Relaxed surfaces of ZrY4Ni3O14 (R-3m)

Miller indices refer to the conventional cell with roughly a = 7.1 Å, c = 17.4 Å. A slab's termination, or an adsorbate's site, needn't be the most stable one. Unless it was free, the lattice is the bulk crystal's, which may come from another functional.

A (10-11) slab (12 Ni, 56 O, 16 Y and 4 Zr atoms), relaxed in r2SCAN+U with the first 28 atoms held:
88
Lattice="7.0757 0 0 0.075 12.2118 0 0 0 26.8032" pbc="T T F"
O 3.254 1.865 11.832
O 1.647 5.001 11.815
O 6.829 7.971 11.832
O 5.222 11.106 11.815
O 0.492 2.029 12.171
O 5.575 5.505 12.171
O 4.067 8.135 12.171
O 2.074 11.611 12.171
O 5.511 1.202 13.442
O 6.584 3.774 13.402
O 3.822 4.148 13.442
O 2.011 7.308 13.442
O 3.084 9.88 13.402
O 0.322 10.254 13.442
Y 3.538 2.028 14.025
Ni 7.076 2.028 14.025
Y 1.788 5.081 14.025
Ni 5.326 5.081 14.025
Ni 3.575 8.134 14.025
Y 7.113 8.134 14.025
Ni 1.825 11.187 14.025
Y 5.363 11.187 14.025
O 0.492 0.282 14.647
O 1.565 2.854 14.607
O 6.829 6.014 14.607
O 4.067 6.388 14.647
O 5.14 8.96 14.607
O 3.329 12.12 14.607
O 3.971 8.292 7.639
O 2.086 11.438 7.572
O 3.064 1.773 7.73
O 0.231 2.203 7.682
O 5.628 5.197 7.71
Y 5.181 2.949 8.15
Y 2.095 9.349 8.211
Y 0.194 0.142 8.276
Y 3.735 6.192 8.287
Ni 3.464 0.068 8.375
Ni 1.77 2.993 8.389
Ni 0.064 5.902 8.393
Ni 5.278 9.288 8.402
O 1.574 6.965 8.566
O 6.908 10.076 8.623
O 5.151 0.732 8.764
O 3.248 4.077 8.751
O 3.985 10.514 8.935
O 0.601 4.294 9.046
O 3.04 0.015 10.214
O 1.56 2.61 10.223
O 6.648 6.14 10.177
O 5.151 8.767 10.193
O 0.269 0.133 10.426
O 5.412 3.101 10.354
O 3.814 6.288 10.406
O 1.936 9.213 10.391
Y 5.264 0.987 11.106
Y 3.542 4.074 11.123
Y 1.7 7.078 11.059
Y 7.082 10.138 11.086
Ni 1.762 1.002 11.187
Zr 7.065 4.018 11.185
Ni 5.334 7.127 11.174
Zr 3.554 10.109 11.286
O 5.136 4.723 15.844
O 3.2 8.175 15.858
O 6.546 2.049 15.976
O 1.578 10.734 15.991
O 1.898 5.122 16.194
O 5.445 11.249 16.153
O 3.839 2.143 16.302
O 0.298 8.369 16.271
Zr 0.036 0.057 16.683
Zr 3.63 6.088 16.836
Y 1.686 3.029 16.911
Ni 5.242 3.258 16.874
Ni 1.944 8.978 16.873
Y 5.237 9.115 16.909
Y 3.463 12.047 16.901
Y 0.05 6.133 16.952
O 1.588 0.916 17.59
O 6.784 3.995 17.631
O 5.227 7.043 17.587
O 3.322 9.92 17.677
O 3.911 4.209 17.788
O 2.075 7.322 17.755
O 5.508 0.426 18.309
O 6.753 10.681 18.301
O 5.715 11.388 18.919

A (10-11) slab (6 Ni, 28 O, 8 Y and 2 Zr atoms), relaxed in r2SCAN+U with the first 20 atoms held:
44
Lattice="7.0757 0 0 -3.5754 6.1059 0 0 0 25.5722" pbc="T T F"
O 0.492 3.774 10.925
O 1.565 1.202 10.965
O 3.254 4.148 10.965
Ni 0 2.028 11.548
Y 3.538 2.028 11.548
Y -1.788 5.081 11.548
Ni 1.75 5.081 11.548
O -1.565 2.854 12.13
O 0.247 6.014 12.13
O 6.584 0.282 12.171
O 0.492 2.028 13.402
O 1.999 4.657 13.402
O 3.254 2.191 13.74
O -1.928 5.162 13.758
Zr 0 0 14.423
Y 3.538 0 14.423
Y -1.788 3.053 14.423
Ni 1.75 3.053 14.423
O 5.429 0.944 15.089
O 0.247 3.915 15.107
O -1.52 2.785 7.823
O 0.329 6.01 7.823
O 6.845 0.132 7.986
O 1.654 3.108 7.998
Y 1.772 1.005 8.637
Y 3.528 4.069 8.637
Ni 5.311 1.012 8.698
Zr 0.054 4.025 8.77
O 3.812 1.871 9.39
O -1.668 5.013 9.377
O -0.474 1.986 9.729
O 1.547 5.511 9.729
O 1.532 1.426 15.371
O 3.044 4.063 15.371
O -3.095 5.83 16.603
O 3.246 0.019 16.813
O 5.124 3.296 16.813
Ni 1.738 1.071 17.148
Ni 3.454 4.065 17.148
Y 5.313 1.011 17.334
Y 0.166 3.961 17.26
O 2.939 2.371 17.734
O 0.243 1.882 17.87
O 1.999 4.945 17.87

A (21-31) slab (15 Ni, 70 O, 20 Y and 5 Zr atoms), relaxed in r2SCAN+U with the first 52 atoms held:
110
Lattice="7.0757 0 0 3.6504 15.3776 0 0 0 28.8247" pbc="T T F"
O 6.904 14.435 11.937
O 4.142 14.796 12.04
Zr 3.575 5.663 12.129
Y 7.113 5.663 12.129
Ni 5.401 13.352 12.129
Y 8.938 13.352 12.129
O 6.659 11.907 12.218
O 3.897 12.268 12.32
O 1.928 4.538 12.393
O 5.076 3.937 12.534
O 7.643 9.827 12.706
O 1.565 1.789 13.039
O 3.329 9.549 12.959
Y 3.538 0.805 13.27
Ni 7.076 0.805 13.27
Y 5.363 8.494 13.27
Ni 8.901 8.494 13.27
O 9.161 15.199 13.502
O 7.397 7.439 13.582
O 3.084 7.161 13.835
O 5.65 13.051 14.007
O 8.798 12.45 14.148
O 6.829 4.72 14.221
O 4.067 5.082 14.323
Y 1.788 3.637 14.412
Ni 5.326 3.637 14.412
Y 3.613 11.325 14.412
Zr 7.151 11.325 14.412
O 6.584 2.192 14.501
O 3.822 2.554 14.604
O 5.504 10.201 14.677
O 8.652 9.6 14.818
O 0.492 0.112 14.99
O 6.904 15.212 15.243
O 5.14 7.452 15.323
Ni 3.575 6.468 15.554
Y 7.113 6.468 15.554
Ni 5.401 14.157 15.554
Y 8.938 14.157 15.554
O 2.011 5.484 15.786
O 3.897 13.102 15.865
O 6.659 12.824 16.118
O 5.575 3.337 16.29
O 1.647 2.735 16.432
O 3.329 10.382 16.505
O 7.643 10.744 16.607
Y 3.538 1.611 16.696
Zr 7.076 1.611 16.696
Y 5.363 9.299 16.696
Ni 8.901 9.299 16.696
O 3.084 7.854 16.785
O 7.397 8.216 16.888
O 6.148 1.405 8.409
O 5.167 1.643 9.398
O 1.571 1.063 9.616
O 4.241 13.533 9.639
O 3.307 8.753 9.655
Y 5.237 7.615 9.845
O 7.375 7.072 9.922
Y 3.411 0 9.958
Zr 6.827 0.225 10.029
O 3.343 6.307 9.986
Ni 2.007 7.544 10.007
O 8.928 14.325 10.119
O 5.489 13.375 10.218
O 3.925 4.18 10.531
O 6.792 3.954 10.657
O 8.678 11.37 10.801
Y 3.601 10.577 10.931
Y 1.676 2.818 10.951
Ni 5.246 2.933 11.006
O 5.615 9.536 10.97
Ni 7.171 10.549 11.121
O 3.743 1.785 11.3
O 6.539 1.576 11.6
O 5.245 6.841 11.84
O 2.029 7.294 11.779
O 5.427 0.463 17.072
O 5.234 15.354 17.052
O 4.081 5.761 17.363
O 6.747 5.603 17.639
Ni 5.327 4.443 17.814
Ni 7.109 12.121 17.771
O 8.604 13.182 17.874
Y 1.641 4.45 17.996
Y 3.53 12.079 17.968
O 6.634 3.192 18.341
O 3.817 3.362 18.269
O 5.604 11.2 18.26
O 5.185 8.482 18.636
O 9.141 8.921 18.631
Zr 3.507 7.223 18.755
Ni 5.361 14.993 18.813
O 0.412 1 18.908
O 3.31 0.544 19.027
Y 7.173 7.469 19.047
O 4.007 13.896 19.129
Y 9.193 15.086 19.109
O 1.885 6.196 19.295
Ni 8.818 10.084 19.941
O 3.27 11.036 19.923
Ni 7.002 2.428 19.962
O 1.534 3.198 19.996
O 5.159 6.287 19.998
Y 3.539 2.41 20.095
Y 5.153 9.932 20.173
O 7.225 9.372 20.377
O 5.492 1.533 20.496
O 3.877 8.08 20.847
O 5.076 7.27 21.078

A (0001) slab (6 Ni, 28 O, 8 Y and 2 Zr atoms), relaxed in r2SCAN+U with the first 18 atoms held:
44
Lattice="7.0381 0 0 -3.519 6.0951 0 0 0 25.2342" pbc="T T F"
Y 0 2.032 10.757
Y 3.519 2.032 10.757
Y -1.76 5.079 10.757
Y 1.76 5.079 10.757
O 0 4.063 11.641
O 1.821 1.051 11.792
O 5.217 1.051 11.792
O 3.519 3.992 11.792
O 0 1.75 13.443
O -2.004 5.22 13.443
O 2.004 5.22 13.443
Ni 1.76 1.016 13.653
Ni 5.279 1.016 13.653
Zr 0 4.063 13.653
Ni 3.519 4.063 13.653
O 3.519 0.282 13.864
O 2.004 2.907 13.864
O 5.034 2.907 13.864
O 2.065 1.192 7.556
O 4.973 1.192 7.556
O 3.519 3.71 7.556
Zr 0 0 7.762
O 0 2.31 7.823
O -1.518 4.94 7.823
O 1.518 4.94 7.823
Ni 3.519 0.027 7.861
Ni 1.783 3.034 7.861
Ni 5.255 3.034 7.861
O 0 0 9.681
O 3.519 0.03 9.714
O 1.786 3.032 9.714
O 5.252 3.032 9.714
O 1.622 0.937 15.467
O 5.416 0.937 15.467
O 3.519 4.222 15.467
O 0 4.063 15.59
Y 3.519 0.011 16.59
Y 1.769 3.042 16.59
Y 5.269 3.042 16.59
Y 0 0 16.819
O 3.519 2.032 17.379
O 0 2.063 17.511
O -1.732 5.063 17.511
O 1.732 5.063 17.511
